Relaxed point defects in In7Te10 (R32)

Each is one defect in a periodic cell, named by the atoms that it adds and removes. Nearby atoms may have rearranged, and its site needn't be the most stable one. Unless it was free, the lattice is the bulk crystal's, which may come from another functional.

Mg in place of one In atom (In27MgTe40, charge +1), relaxed in r2SCAN+rVV10:
68
Lattice="-7.4991 -12.9888 0 -14.9981 0 0 0 -8.6592 -12.6777" pbc="T T T"
Te -7.371 -12.874 -12.607
Te -11.896 -19.86 -11.545
In -14.733 -19.821 -11.5
In -17.261 -16.202 -11.473
Te -10.27 -15.436 -11.524
Te -18.732 -18.624 -11.439
Te -14.382 -13.289 -11.422
In -15.207 -8.544 -11.391
In -13.062 -15.807 -11.194
In -12.039 -11.706 -11.183
In -6.257 -17.318 -11.102
In -4.344 -9.728 -11.139
Te -12.585 -9.1 -10.346
Te -8.281 -19.049 -10.157
Te -16.812 -10.548 -10.202
Te -6.238 -15.108 -9.486
Te -10.143 -12.977 -9.508
Te -6.257 -10.863 -9.531
Te -8.285 -6.956 -8.861
Te -16.784 -15.43 -8.771
Te -12.556 -16.847 -8.644
In -19.321 -16.244 -7.875
In -6.232 -8.654 -7.912
Mg -12.02 -14.268 -7.774
In -15.137 -17.463 -7.657
In -13.047 -10.2 -7.75
Te -14.344 -12.686 -7.649
Te -10.238 -10.532 -7.514
In -17.243 -9.768 -7.496
Te -3.713 -7.346 -7.545
In -14.721 -6.155 -7.514
Te -11.881 -6.114 -7.496
Te -7.379 -13.08 -6.415
Te -17.953 -12.115 -6.27
Te -14.885 -8.694 -6.253
Te -1.435 -4.392 -6.296
In -9.762 -12.137 -5.239
Te -19.4 -15.636 -5.083
In -7.236 -15.585 -5.117
Te -11.324 -14.429 -5.061
In -5.378 -11.527 -5.13
Te -6.768 -9.053 -5.135
In -13.812 -13.043 -4.877
In -7.603 -4.461 -4.874
In -4.353 -7.536 -4.769
In -11.845 -5.469 -4.708
Te -15.774 -14.856 -3.885
Te -4.969 -4.928 -3.905
Te -9.37 -6.376 -3.639
Te -13.771 -10.796 -3.291
Te -17.429 -8.659 -3.163
Te -13.748 -6.573 -3.065
Te -9.386 -10.925 -2.711
Te -0.792 -2.477 -2.489
Te -19.991 -12.379 -2.442
In -11.85 -11.87 -1.651
In -19.341 -9.783 -1.553
In -7.627 -12.857 -1.499
In -13.839 -4.298 -1.534
In -7.222 -1.717 -1.257
Te -6.75 -8.252 -1.208
In -5.372 -5.768 -1.22
Te -11.324 -2.892 -1.238
Te -4.386 -1.697 -1.24
In -9.724 -5.205 -1.108
Te -16.434 -12.912 -0.082
Te -14.905 -8.599 -0.056
Te -17.959 -5.193 -0.036

Mg in place of one In atom (In27MgTe40, atomic moments summing to 0.6 μB), relaxed in r2SCAN+rVV10:
68
Lattice="-7.4991 -12.9888 0 -14.9981 0 0 0 -8.6592 -12.6777" pbc="T T T"
Te -7.465 -12.956 -12.6
Te -10.355 -16.188 -12.243
Te -11.945 -19.913 -11.497
In -14.781 -19.829 -11.497
In -17.278 -16.197 -11.479
Te -18.762 -18.616 -11.433
In -12.95 -15.855 -11.361
Te -14.281 -13.332 -11.418
In -15.133 -8.639 -11.334
In -6.308 -17.323 -11.12
In -11.892 -11.791 -11.096
In -4.361 -9.77 -11.116
Te -12.535 -9.165 -10.288
Te -8.299 -19.108 -10.197
Te -16.825 -10.601 -10.177
Te -6.261 -15.097 -9.519
Te -6.292 -10.867 -9.507
Te -9.998 -12.733 -9.321
Te -16.797 -15.38 -8.794
Te -8.276 -6.868 -8.833
Te -12.46 -16.75 -8.741
In -19.334 -16.213 -7.904
In -6.268 -8.639 -7.91
Mg -11.88 -14.167 -7.835
In -15.019 -17.341 -7.728
In -13.03 -10.165 -7.657
Te -14.29 -12.669 -7.619
Te -3.74 -7.343 -7.552
In -17.265 -9.766 -7.491
In -14.766 -6.13 -7.541
Te -11.928 -6.076 -7.539
Te -10.304 -10.073 -7.025
Te -8.975 -17.319 -6.37
Te -7.45 -13.021 -6.378
Te -17.959 -12.107 -6.242
Te -14.943 -8.652 -6.249
Te -19.442 -15.601 -5.11
In -7.277 -15.556 -5.136
Te -11.303 -14.385 -5.06
In -9.796 -12.041 -5.112
In -5.395 -11.536 -5.114
Te -6.766 -9.047 -5.119
In -7.568 -4.381 -4.948
In -13.802 -13.043 -4.849
In -4.364 -7.518 -4.767
In -11.856 -5.443 -4.749
Te -15.784 -14.829 -3.873
Te -4.964 -4.905 -3.902
Te -9.337 -6.314 -3.802
Te -13.713 -10.776 -3.285
Te -17.439 -8.644 -3.161
Te -13.778 -6.538 -3.122
Te -9.34 -10.957 -2.538
Te -0.785 -2.516 -2.484
Te -19.971 -12.404 -2.429
In -11.852 -11.89 -1.601
In -19.341 -9.793 -1.552
In -13.801 -4.299 -1.526
In -7.587 -12.942 -1.437
Te -6.741 -8.252 -1.239
In -5.391 -5.747 -1.213
In -9.782 -5.378 -1.162
Te -11.273 -2.971 -1.2
In -7.267 -1.789 -1.22
Te -4.426 -1.73 -1.22
Te -16.461 -12.938 -0.077
Te -14.964 -8.621 -0.067
Te -17.959 -5.186 -0.051

Mg in place of one In atom (In55MgTe80, charge -1), relaxed in r2SCAN+rVV10:
136
Lattice="0 17.3184 6.3388 14.9981 -8.6592 6.3388 14.9981 8.6592 -6.3388" pbc="T T T"
In 14.988 8.65 -4.952
Te 13.212 6.713 -3.869
Te 17.563 8.081 -3.88
Te 14.214 11.168 -3.878
Te 20.061 4.338 -3.169
Te 8.729 6.437 -3.168
Te 16.195 15.2 -3.162
In 18.154 3.19 -1.563
In 8.68 8.673 -1.575
In 18.151 14.128 -1.564
Te 11.208 9.992 -1.251
Te 15.744 4.712 -1.238
In 17.095 7.206 -1.211
In 12.682 7.572 -1.205
In 15.203 11.198 -1.208
Te 18.04 11.28 -1.241
Te 14.997 17.329 -0.057
Te 7.503 4.323 -0.05
Te 22.52 4.337 -0.037
Te 11.996 5.21 0.012
Te 26.955 5.199 -0.014
Te 19.495 7.771 -0.016
Te 14.996 8.655 0.037
Te 13.512 12.989 -0.014
Te 19.494 18.211 0.02
Te 11.972 20.785 0.02
Te 10.547 1.709 1.232
Te 25.543 1.702 1.243
In 7.716 1.781 1.199
In 22.704 1.805 1.213
Te 3.711 3.005 1.231
Te 18.717 3.011 1.229
In 5.202 5.42 1.202
In 20.221 5.424 1.21
In 9.594 5.77 1.21
Te 8.252 8.269 1.228
Te 23.24 8.272 1.231
Te 18.032 14.702 1.235
In 15.19 14.796 1.191
In 12.658 18.396 1.184
In 17.081 18.752 1.212
Te 15.751 21.262 1.237
In 24.604 5.781 1.29
Te 11.225 15.994 1.254
In 14.984 -0.017 1.38
In 7.482 12.989 1.356
In 22.503 12.969 1.399
In 25.656 -1.143 1.544
In 10.651 9.81 1.548
In 8.724 17.306 1.506
In 10.649 -1.138 1.567
In 1.184 4.328 1.554
In 16.186 4.318 1.559
In 25.681 9.763 1.603
In 18.157 11.857 1.56
In 18.154 22.785 1.551
Te 17.567 -0.576 2.444
Te 10.06 12.421 2.448
Te 6.727 15.506 2.444
Te 13.208 -1.935 2.49
Te 14.216 2.503 2.463
Te 5.717 11.047 2.467
Te 20.704 11.041 2.466
Te 25.066 12.41 2.452
Te 21.711 15.495 2.459
Te 8.703 -2.214 3.17
Te 16.22 6.543 3.167
Te 27.543 8.644 3.197
Te 12.552 8.656 3.16
Te 16.216 10.771 3.17
Te 8.702 19.504 3.177
Te 6.718 1.812 3.862
Te 21.682 1.802 3.868
Te 10.057 4.902 3.876
Te 25.072 4.917 3.909
Te 5.714 6.267 3.868
Te 20.717 6.261 3.878
Te 14.212 14.803 3.867
Te 17.563 17.893 3.88
Te 13.222 19.266 3.861
In 18.146 -5.465 4.776
In 8.69 -0.005 4.797
In 18.165 5.463 4.776
In 10.648 7.516 4.776
Mg 25.651 7.519 4.808
In 1.186 12.986 4.776
In 16.188 12.999 4.776
In 10.667 18.443 4.763
In 25.652 18.445 4.787
In 22.529 4.317 4.919
In 14.98 17.322 4.941
In 7.485 4.318 4.96
Te 15.743 -3.94 5.098
In 17.077 -1.431 5.114
Te 11.2 1.324 5.107
In 15.194 2.518 5.135
Te 18.032 2.618 5.101
Te 8.246 9.049 5.103
Te 23.244 9.042 5.089
In 24.607 11.492 5.108
In 9.592 11.551 5.11
In 5.201 11.9 5.128
In 20.231 11.881 5.143
Te 3.71 14.314 5.091
Te 18.725 14.296 5.096
In 7.715 15.529 5.099
In 22.701 15.516 5.127
Te 10.551 15.6 5.122
Te 25.541 15.6 5.086
In 12.677 -1.087 5.164
Te 19.482 -0.889 6.326
Te 13.513 4.335 6.32
Te 14.997 8.655 6.297
Te 11.987 12.105 6.33
Te 6.023 17.315 6.322
Te 21.025 17.329 6.325
Te 15 -0.008 6.401
Te 19.499 9.539 6.37
Te 7.502 12.997 6.376
Te 22.519 12.991 6.375
In 15.211 6.112 7.538
In 12.691 9.749 7.543
In 17.094 10.111 7.539
Te 18.047 6.042 7.578
Te 11.21 7.329 7.57
Te 15.745 12.608 7.576
In 18.158 3.193 7.902
In 8.684 8.652 7.899
In 18.157 14.125 7.889
Te 16.192 2.122 9.484
Te 8.726 10.877 9.504
Te 20.059 12.977 9.5
Te 14.211 6.142 10.205
Te 17.556 9.239 10.209
Te 13.21 10.595 10.209
In 14.989 8.653 11.286

Co in place of one In atom (CoIn27Te40, atomic moments summing to 2 μB), loosely relaxed in r2SCAN+rVV10:
68
Lattice="-7.4991 -12.9888 0 -14.9981 0 0 0 -8.6592 -12.6777" pbc="T T T"
Te -16.48 -21.623 -12.673
Te -7.481 -12.955 -12.602
Te -10.389 -16.311 -12.428
Te -11.941 -19.921 -11.475
In -14.778 -19.83 -11.479
In -12.925 -15.854 -11.471
Te -18.758 -18.641 -11.398
In -17.296 -16.207 -11.438
Te -14.242 -13.346 -11.406
In -15.09 -8.619 -11.321
In -6.299 -17.34 -11.086
In -11.912 -11.694 -11.082
In -4.366 -9.787 -11.113
Te -8.293 -19.106 -10.157
Te -16.823 -10.591 -10.222
Te -12.617 -9.195 -10.102
Te -6.242 -15.102 -9.5
Te -6.323 -10.866 -9.52
Te -9.965 -12.759 -9.331
Te -12.424 -16.728 -8.798
Te -16.769 -15.346 -8.78
Te -8.235 -6.853 -8.795
In -19.31 -16.202 -7.879
In -11.956 -14.125 -7.862
In -6.245 -8.658 -7.896
In -15.007 -17.31 -7.712
Co -13.063 -10.12 -7.654
Te -14.235 -12.483 -7.59
In -17.185 -9.76 -7.509
Te -3.725 -7.357 -7.534
In -14.748 -6.204 -7.5
Te -11.904 -6.059 -7.541
Te -10.573 -10.286 -7.261
Te -7.445 -13.037 -6.375
Te -17.989 -12.125 -6.349
Te -14.824 -8.761 -6.319
Te -1.445 -4.394 -6.304
In -9.807 -12.006 -5.194
Te -19.438 -15.585 -5.085
In -7.275 -15.565 -5.117
Te -11.343 -14.382 -5.083
In -5.374 -11.541 -5.119
Te -6.765 -9.065 -5.118
In -7.513 -4.321 -4.933
In -13.841 -12.943 -4.835
In -4.355 -7.54 -4.758
In -11.843 -5.429 -4.759
Te -15.788 -14.783 -3.869
Te -4.945 -4.929 -3.863
Te -9.302 -6.268 -3.839
Te -13.734 -10.728 -3.21
Te -17.419 -8.689 -3.185
Te -13.756 -6.531 -3.125
Te -9.354 -10.969 -2.596
Te -0.777 -2.487 -2.458
Te -19.94 -12.392 -2.439
In -11.85 -11.869 -1.583
In -19.307 -9.789 -1.524
In -13.804 -4.294 -1.528
In -7.556 -12.902 -1.429
Te -6.731 -8.281 -1.214
In -5.399 -5.773 -1.178
In -9.775 -5.393 -1.181
Te -11.268 -2.98 -1.18
In -7.29 -1.77 -1.214
Te -4.452 -1.716 -1.233
Te -15 -8.634 -0.058
Te -17.966 -5.204 -0.032

Co in place of one In atom (CoIn27Te40, charge +2, atomic moments summing to 2.1 μB), relaxed in r2SCAN+rVV10:
68
Lattice="-7.4991 -12.9888 0 -14.9981 0 0 0 -8.6592 -12.6777" pbc="T T T"
Te -3.052 -13.923 -12.674
Te -7.421 -12.888 -12.605
Te -10.373 -15.586 -11.646
In -14.761 -19.867 -11.482
Te -11.933 -19.871 -11.521
Te -14.425 -13.299 -11.503
Te -18.772 -18.679 -11.444
In -17.295 -16.274 -11.44
In -14.98 -8.722 -11.32
In -13.223 -15.837 -11.161
In -12.015 -11.829 -11.174
In -6.29 -17.359 -11.124
In -4.31 -9.738 -11.133
Te -8.231 -19.191 -10.218
Te -16.797 -10.601 -10.183
Te -12.374 -9.237 -10.221
Te -10.229 -13.521 -9.721
Te -6.218 -15.075 -9.578
Te -6.247 -10.842 -9.515
Te -16.796 -15.37 -8.783
Te -8.294 -6.891 -8.842
Te -12.566 -16.666 -8.579
In -19.336 -16.206 -7.9
Co -12.017 -14.216 -7.883
In -6.268 -8.62 -7.892
Te -14.101 -12.669 -7.695
In -15.138 -17.395 -7.644
Te -3.739 -7.307 -7.57
Te -11.889 -6.063 -7.569
In -12.872 -10.137 -7.544
In -17.259 -9.725 -7.528
In -14.725 -6.192 -7.544
Te -8.904 -17.247 -6.555
Te -7.456 -12.957 -6.465
Te -10.371 -9.601 -6.532
Te -14.947 -8.688 -6.251
Te -17.892 -12.031 -6.176
Te -11.22 -14.319 -5.38
In -7.275 -15.49 -5.21
In -9.777 -11.914 -5.172
In -5.403 -11.521 -5.167
Te -19.439 -15.615 -5.116
Te -6.738 -9.016 -5.1
In -13.751 -13.101 -4.885
In -7.576 -4.432 -4.864
In -4.341 -7.487 -4.789
In -11.851 -5.469 -4.775
Te -15.763 -14.838 -3.893
Te -4.93 -4.875 -3.89
Te -9.366 -6.38 -3.696
Te -13.755 -10.858 -3.28
Te -17.438 -8.603 -3.121
Te -13.722 -6.644 -3.136
Te -0.824 -2.551 -2.571
Te -19.946 -12.41 -2.499
Te -9.282 -11.069 -2.492
In -11.831 -11.904 -1.624
In -19.368 -9.816 -1.564
In -13.866 -4.359 -1.621
In -7.518 -13.045 -1.429
In -5.456 -5.791 -1.252
Te -11.367 -2.924 -1.251
Te -6.786 -8.286 -1.235
In -9.729 -5.194 -1.193
In -7.241 -1.711 -1.244
Te -4.413 -1.736 -1.241
Te -14.969 -8.651 -0.079
Te -16.474 -12.965 -0.026

Co in place of one In atom (CoIn27Te40, charge -2, atomic moments summing to 1.9 μB), relaxed in r2SCAN+rVV10:
68
Lattice="-7.4991 -12.9888 0 -14.9981 0 0 0 -8.6592 -12.6777" pbc="T T T"
Te -10.478 -16.452 -12.626
In -14.807 -19.858 -11.5
Te -11.986 -19.925 -11.452
In -17.316 -16.18 -11.461
In -12.891 -15.854 -11.454
Te -18.762 -18.605 -11.434
Te -14.249 -13.37 -11.44
In -6.392 -17.406 -11.117
In -11.857 -11.779 -11.12
In -4.307 -9.806 -11.118
Co -14.859 -8.772 -10.926
Te -8.198 -19.405 -10.391
Te -16.702 -10.428 -10.332
Te -12.423 -9.171 -10.311
Te -6.268 -15.121 -9.564
Te -9.941 -12.993 -9.543
Te -6.303 -10.877 -9.539
Te -12.437 -16.727 -8.777
Te -16.799 -15.372 -8.773
Te -8.285 -6.869 -8.823
In -19.367 -16.216 -7.916
In -11.83 -14.096 -7.893
In -6.287 -8.671 -7.912
In -15.019 -17.34 -7.735
In -12.877 -10.014 -7.651
In -14.876 -6.144 -7.712
Te -14.221 -12.551 -7.602
In -17.245 -9.809 -7.646
Te -3.757 -7.368 -7.58
Te -11.998 -6.066 -7.586
Te -8.977 -17.314 -6.391
Te -7.505 -12.974 -6.393
Te -18.006 -12.109 -6.334
Te -10.506 -9.531 -6.325
Te -14.999 -8.644 -6.327
Te -19.489 -15.613 -5.13
In -7.341 -15.511 -5.109
Te -11.276 -14.276 -5.096
In -9.757 -11.858 -5.052
In -5.401 -11.582 -5.071
Te -6.744 -9.06 -5.121
In -7.52 -4.356 -4.954
In -13.808 -12.969 -4.809
In -4.337 -7.541 -4.8
In -11.889 -5.471 -4.802
Te -15.779 -14.805 -3.908
Te -9.325 -6.28 -3.88
Te -4.927 -4.914 -3.911
Te -13.799 -10.782 -3.156
Te -17.431 -8.628 -3.15
Te -13.776 -6.575 -3.146
Te -0.757 -2.463 -2.451
Te -20.021 -12.407 -2.409
Te -9.237 -11.112 -2.387
In -11.802 -11.831 -1.571
In -19.326 -9.842 -1.561
In -13.859 -4.312 -1.575
Te -6.715 -8.26 -1.27
Te -11.287 -3.034 -1.251
Te -4.469 -1.705 -1.258
In -5.375 -5.773 -1.221
In -9.813 -5.443 -1.204
In -7.296 -1.769 -1.231
In -7.512 -13.033 -0.808
Te -16.51 -12.977 -0.036
Te -15.003 -8.63 -0.024
Te -2.991 -5.151 -0.003
Te -7.498 -4.32 -0.001

Co in place of one In atom (CoIn27Te40, charge -4, atomic moments summing to 1.9 μB), relaxed in r2SCAN+rVV10:
68
Lattice="-7.4991 -12.9888 0 -14.9981 0 0 0 -8.6592 -12.6777" pbc="T T T"
Te -10.495 -16.446 -12.662
Te -7.498 -12.989 -12.676
In -14.779 -19.872 -11.453
Te -11.967 -19.961 -11.354
Te -18.78 -18.59 -11.362
In -17.308 -16.188 -11.442
In -12.894 -15.841 -11.449
Te -14.234 -13.355 -11.364
In -11.83 -11.731 -11.17
In -4.327 -9.883 -11.185
In -6.398 -17.348 -11.146
Co -14.999 -8.778 -10.924
Te -8.189 -19.359 -10.361
Te -16.727 -10.571 -10.306
Te -12.525 -9.137 -10.326
Te -6.213 -15.08 -9.586
Te -9.964 -12.964 -9.55
Te -6.317 -10.874 -9.529
Te -12.432 -16.73 -8.783
Te -16.781 -15.354 -8.768
Te -8.305 -6.859 -8.794
In -6.325 -8.705 -7.858
In -19.373 -16.157 -7.845
In -11.781 -14.099 -7.833
In -15.009 -17.33 -7.737
Te -14.212 -12.57 -7.691
In -12.873 -10.036 -7.679
In -17.253 -9.804 -7.659
Te -3.783 -7.381 -7.701
In -14.849 -6.142 -7.688
Te -11.982 -6.036 -7.682
Te -8.965 -17.311 -6.38
Te -7.518 -12.993 -6.405
Te -18.015 -12.106 -6.332
Te -10.496 -9.535 -6.346
Te -15 -8.655 -6.324
In -7.321 -15.514 -5.078
In -9.777 -11.872 -5.052
In -5.42 -11.583 -5.071
Te -19.476 -15.622 -5.009
Te -11.305 -14.275 -4.98
Te -6.73 -9.048 -5.02
In -7.516 -4.351 -4.955
In -13.839 -12.93 -4.854
In -4.284 -7.548 -4.869
In -11.889 -5.506 -4.852
Te -15.792 -14.808 -3.913
Te -9.3 -6.3 -3.897
Te -4.92 -4.918 -3.93
Te -13.776 -10.782 -3.142
Te -17.433 -8.607 -3.132
Te -13.753 -6.574 -3.138
Te -19.997 -12.411 -2.416
Te -9.238 -11.077 -2.405
Te -0.775 -2.467 -2.441
In -11.798 -11.803 -1.516
In -19.29 -9.849 -1.524
In -13.876 -4.333 -1.532
Te -11.301 -3.028 -1.354
Te -4.458 -1.693 -1.383
Te -6.697 -8.276 -1.33
In -7.278 -1.78 -1.25
In -5.376 -5.78 -1.246
In -9.822 -5.427 -1.237
In -7.508 -13.009 -0.823
Te -14.999 -8.65 -0.013
Te -2.98 -5.17 -0.025
Te -8.98 -0.012 -0.001

Co in place of one In atom (CoIn27Te40, charge -3, atomic moments summing to 1.3 μB), loosely relaxed in r2SCAN+rVV10:
68
Lattice="-7.4991 -12.9888 0 -14.9981 0 0 0 -8.6592 -12.6777" pbc="T T T"
Te -10.495 -16.445 -12.658
Te -7.499 -12.984 -12.673
In -14.795 -19.868 -11.475
In -17.31 -16.188 -11.465
In -12.895 -15.852 -11.45
Te -11.98 -19.953 -11.412
Te -18.784 -18.594 -11.399
Te -14.255 -13.375 -11.414
In -6.398 -17.339 -11.128
In -11.872 -11.735 -11.127
In -4.304 -9.863 -11.148
Co -15.072 -8.738 -10.912
Te -8.215 -19.326 -10.356
Te -12.615 -9.147 -10.353
Te -16.72 -10.583 -10.3
Te -6.227 -15.059 -9.568
Te -9.961 -12.994 -9.573
Te -6.338 -10.851 -9.549
Te -12.441 -16.739 -8.781
Te -16.795 -15.357 -8.781
Te -8.299 -6.859 -8.807
In -19.367 -16.181 -7.893
In -11.813 -14.103 -7.874
In -6.315 -8.682 -7.882
In -15.022 -17.33 -7.741
In -12.895 -10.03 -7.687
In -14.87 -6.141 -7.677
Te -14.229 -12.572 -7.642
In -17.247 -9.81 -7.647
Te -3.774 -7.38 -7.63
Te -11.994 -6.04 -7.62
Te -8.98 -17.299 -6.379
Te -7.517 -12.973 -6.401
Te -10.495 -9.549 -6.392
Te -18.028 -12.108 -6.326
Te -15.003 -8.651 -6.313
Te -19.482 -15.603 -5.088
In -7.335 -15.497 -5.095
In -9.783 -11.864 -5.069
In -5.424 -11.576 -5.063
Te -6.757 -9.047 -5.069
Te -11.294 -14.282 -5.047
In -7.533 -4.349 -4.96
In -13.826 -12.957 -4.83
In -4.329 -7.548 -4.828
In -11.897 -5.469 -4.819
Te -15.797 -14.806 -3.912
Te -9.329 -6.285 -3.893
Te -4.933 -4.916 -3.933
Te -13.812 -10.794 -3.139
Te -17.446 -8.625 -3.144
Te -13.774 -6.565 -3.148
Te -20.031 -12.406 -2.402
Te -9.259 -11.068 -2.421
Te -0.766 -2.448 -2.447
In -11.805 -11.823 -1.552
In -13.873 -4.311 -1.556
In -19.328 -9.844 -1.539
Te -6.719 -8.261 -1.305
Te -11.301 -3.023 -1.291
Te -4.471 -1.701 -1.327
In -5.384 -5.77 -1.244
In -9.824 -5.425 -1.218
In -7.294 -1.774 -1.244
In -7.547 -12.991 -0.808
Te -15.001 -8.643 -0.024
Te -2.985 -5.169 -0.035
Te -8.999 -0.007 -0.004

Co in place of one In atom (CoIn27Te40, charge -1, atomic moments summing to 2.6 μB), relaxed in r2SCAN+rVV10:
68
Lattice="-7.4991 -12.9888 0 -14.9981 0 0 0 -8.6592 -12.6777" pbc="T T T"
Te -10.518 -16.436 -12.619
Te -7.506 -12.975 -12.601
Te -11.947 -19.928 -11.479
In -14.782 -19.825 -11.496
In -17.267 -16.192 -11.463
Te -14.305 -13.366 -11.468
Te -18.763 -18.611 -11.436
In -12.888 -15.836 -11.333
In -15.006 -8.706 -11.304
In -6.314 -17.332 -11.126
In -4.354 -9.787 -11.129
In -11.852 -11.916 -11.045
Te -12.417 -9.244 -10.261
Te -8.262 -19.169 -10.22
Te -16.812 -10.611 -10.195
Te -6.289 -15.115 -9.512
Te -6.295 -10.873 -9.514
Te -10.159 -13.142 -9.306
Te -16.793 -15.359 -8.782
Te -8.26 -6.84 -8.824
Te -12.421 -16.572 -8.666
In -19.335 -16.195 -7.907
In -6.287 -8.647 -7.906
Co -11.995 -14.14 -7.824
In -14.974 -17.309 -7.74
Te -14.151 -12.636 -7.623
In -12.856 -10.144 -7.584
Te -3.757 -7.333 -7.574
Te -11.925 -6.054 -7.578
In -17.26 -9.753 -7.523
In -14.766 -6.145 -7.547
Te -8.972 -17.33 -6.378
Te -7.477 -12.958 -6.418
Te -10.478 -9.495 -6.36
Te -17.961 -12.097 -6.276
Te -14.95 -8.672 -6.298
Te -11.294 -14.293 -5.263
In -7.303 -15.504 -5.189
In -9.835 -11.904 -5.201
Te -19.461 -15.596 -5.117
In -5.394 -11.544 -5.126
Te -6.741 -9.035 -5.108
In -7.55 -4.343 -4.963
In -13.785 -13.007 -4.831
In -4.344 -7.496 -4.781
In -11.851 -5.455 -4.779
Te -15.784 -14.803 -3.882
Te -4.951 -4.885 -3.892
Te -9.313 -6.278 -3.839
Te -13.79 -10.797 -3.18
Te -17.431 -8.635 -3.164
Te -13.783 -6.556 -3.173
Te -9.285 -11.053 -2.504
Te -0.789 -2.526 -2.523
Te -19.94 -12.408 -2.445
In -11.827 -11.872 -1.596
In -19.333 -9.79 -1.558
In -13.818 -4.328 -1.564
In -7.536 -13.007 -1.407
Te -6.744 -8.268 -1.248
In -5.418 -5.748 -1.213
In -9.808 -5.43 -1.167
Te -11.29 -3.023 -1.188
In -7.295 -1.796 -1.22
Te -4.455 -1.73 -1.24
Te -16.47 -12.975 -0.007
Te -14.954 -8.611 -0.026
Te -3 -5.189 -0.024

Co in place of one In atom (CoIn27Te40, charge +1, atomic moments summing to 2.6 μB), relaxed in r2SCAN+rVV10:
68
Lattice="-7.4991 -12.9888 0 -14.9981 0 0 0 -8.6592 -12.6777" pbc="T T T"
Te -7.405 -12.896 -12.606
Te -10.369 -15.56 -11.629
In -14.754 -19.85 -11.502
Te -11.925 -19.872 -11.536
In -17.304 -16.211 -11.464
Te -14.426 -13.283 -11.473
Te -18.754 -18.64 -11.449
In -15.004 -8.691 -11.325
In -12.019 -11.808 -11.164
In -6.277 -17.338 -11.117
In -13.221 -15.826 -11.14
In -4.307 -9.743 -11.144
Te -8.238 -19.163 -10.222
Te -16.787 -10.587 -10.189
Te -12.406 -9.221 -10.218
Te -10.24 -13.492 -9.69
Te -6.266 -15.104 -9.531
Te -6.255 -10.843 -9.547
Te -8.284 -6.907 -8.861
Te -16.798 -15.386 -8.775
Te -12.563 -16.661 -8.559
In -19.348 -16.208 -7.9
Co -12.019 -14.216 -7.859
In -6.259 -8.641 -7.908
Te -14.123 -12.674 -7.69
In -15.154 -17.416 -7.645
Te -3.737 -7.323 -7.573
Te -11.9 -6.071 -7.554
In -12.882 -10.144 -7.533
In -17.266 -9.752 -7.518
In -14.743 -6.17 -7.547
Te -10.328 -9.657 -6.629
Te -8.946 -17.343 -6.396
Te -7.449 -12.97 -6.446
Te -17.93 -12.111 -6.289
Te -14.948 -8.686 -6.266
Te -11.232 -14.331 -5.346
In -7.279 -15.51 -5.216
In -9.776 -11.927 -5.182
In -5.367 -11.532 -5.164
Te -19.439 -15.625 -5.107
Te -6.726 -9.033 -5.118
In -13.757 -13.099 -4.888
In -7.604 -4.477 -4.866
In -4.323 -7.499 -4.783
In -11.874 -5.474 -4.761
Te -15.762 -14.858 -3.911
Te -4.957 -4.887 -3.911
Te -9.398 -6.403 -3.674
Te -13.761 -10.859 -3.281
Te -17.43 -8.648 -3.153
Te -13.729 -6.634 -3.098
Te -0.807 -2.524 -2.564
Te -19.946 -12.399 -2.485
Te -9.281 -11.046 -2.514
In -11.823 -11.898 -1.641
In -19.351 -9.796 -1.571
In -13.873 -4.348 -1.595
In -7.516 -13.017 -1.429
In -7.24 -1.73 -1.265
Te -4.408 -1.726 -1.256
Te -6.759 -8.255 -1.229
In -5.386 -5.773 -1.239
In -9.722 -5.185 -1.179
Te -11.365 -2.916 -1.244
Te -16.45 -12.936 -0.082
Te -14.96 -8.628 -0.075
Te -2.996 -5.195 -0.015
